Relaxed structures: Fm-3m Au(111) on P-3m1 HfSe2(0001)

7 cells of Au(111) on 4 of HfSe2(0001), with [3-1-2] along [11-20]; the film is strained by −2.4% and −2.4% in the plane and +3.2% along its normal. The learned potential PET-MAD placed the film on the substrate, for up to three pairs of terminations. DFT then relaxed up to 6 Å on each side of the interface, with the rest of the substrate held and the rest of the film rigid, and the same atoms of each slab alone.

The interface (Au35Hf16Se32), relaxed in r2SCAN+rVV10:
83
Lattice="7.5095 0 0 -3.7548 6.5034 0 0 0 48" pbc="T T F"
Se 1.875 1.083 6.73
Se 5.63 1.083 6.73
Se -0.002 4.334 6.73
Se 3.752 4.334 6.73
Hf 1.873 3.245 8.284
Hf 5.628 3.245 8.284
Hf -0.004 6.497 8.284
Hf 3.751 6.497 8.284
Se -0.002 2.17 9.835
Se 3.753 2.17 9.835
Se -1.879 5.422 9.835
Se 1.876 5.422 9.835
Se 1.877 1.084 12.941
Se 5.632 1.084 12.941
Se 0 4.336 12.941
Se 3.755 4.336 12.941
Hf 0 0 14.496
Hf 3.755 0 14.496
Hf -1.877 3.252 14.496
Hf 1.877 3.252 14.496
Se 0 2.168 16.052
Se 3.755 2.168 16.052
Se -1.877 5.419 16.052
Se 1.877 5.419 16.052
Se 1.877 1.084 19.132
Se 5.632 1.084 19.132
Se 0 4.336 19.132
Se 3.755 4.336 19.132
Hf 0 0 20.687
Hf 3.755 0 20.687
Hf -1.877 3.252 20.687
Hf 1.877 3.252 20.687
Se 0 2.168 22.242
Se 3.755 2.168 22.242
Se -1.877 5.419 22.242
Se 1.877 5.419 22.242
Se 1.871 1.096 25.318
Se 5.614 1.099 25.316
Se -0.011 4.343 25.331
Se 3.735 4.337 25.319
Hf 7.491 0.01 26.843
Hf 3.734 0.013 26.869
Hf 1.86 3.264 26.878
Hf 5.614 3.262 26.868
Se -0.034 2.166 28.442
Se 3.74 2.176 28.445
Se -1.898 5.448 28.44
Se 1.879 5.429 28.444
Au -0.639 1.703 31.313
Au 2.562 5.414 31.305
Au -2.248 6.333 31.325
Au 4.184 0.774 31.375
Au 2.038 2.622 31.389
Au 4.714 3.557 31.39
Au -0.11 4.483 31.415
Au 7.377 0.125 33.785
Au 2.549 1.05 33.831
Au 5.239 1.985 33.83
Au 0.402 2.906 33.841
Au 3.083 3.849 33.832
Au -1.744 4.775 33.845
Au 0.949 5.704 33.838
Au 5.754 0.39 36.249
Au 0.926 1.319 36.249
Au 3.608 2.248 36.249
Au -1.22 3.177 36.249
Au 1.462 4.106 36.249
Au 4.144 5.035 36.249
Au -0.683 5.964 36.249
Au 4.151 0.698 38.705
Au -0.677 1.627 38.705
Au 2.005 2.556 38.705
Au 4.687 3.485 38.705
Au -0.14 4.414 38.705
Au 2.542 5.343 38.705
Au -2.286 6.272 38.705
Au 7.37 0.08 41.224
Au 2.543 1.009 41.224
Au 5.225 1.938 41.224
Au 0.397 2.867 41.224
Au 3.079 3.796 41.224
Au -1.749 4.725 41.224
Au 0.933 5.654 41.224

The strained slab of Fm-3m Au(111) alone (Au35), relaxed in r2SCAN+rVV10:
35
Lattice="7.5095 0 0 -3.7548 6.5034 0 0 0 23.04" pbc="T T F"
Au 4.153 0.79 6.589
Au -0.675 1.719 6.59
Au 2.007 2.648 6.589
Au 4.689 3.577 6.59
Au -0.138 4.506 6.589
Au 2.544 5.435 6.59
Au -2.284 6.364 6.59
Au 7.367 0.165 9.087
Au 2.539 1.094 9.087
Au 5.221 2.023 9.087
Au 0.393 2.952 9.087
Au 3.075 3.881 9.087
Au -1.752 4.81 9.087
Au 0.93 5.739 9.087
Au 5.754 0.465 11.52
Au 0.927 1.394 11.52
Au 3.609 2.323 11.52
Au -1.219 3.252 11.52
Au 1.463 4.181 11.52
Au 4.145 5.11 11.52
Au -0.683 6.039 11.52
Au 4.151 0.772 13.977
Au -0.676 1.701 13.977
Au 2.006 2.63 13.977
Au 4.688 3.559 13.977
Au -0.14 4.488 13.977
Au 2.542 5.418 13.977
Au -2.285 6.346 13.977
Au 7.371 0.154 16.496
Au 2.543 1.083 16.496
Au 5.225 2.013 16.496
Au 0.398 2.942 16.496
Au 3.079 3.871 16.496
Au -1.748 4.8 16.496
Au 0.934 5.729 16.496
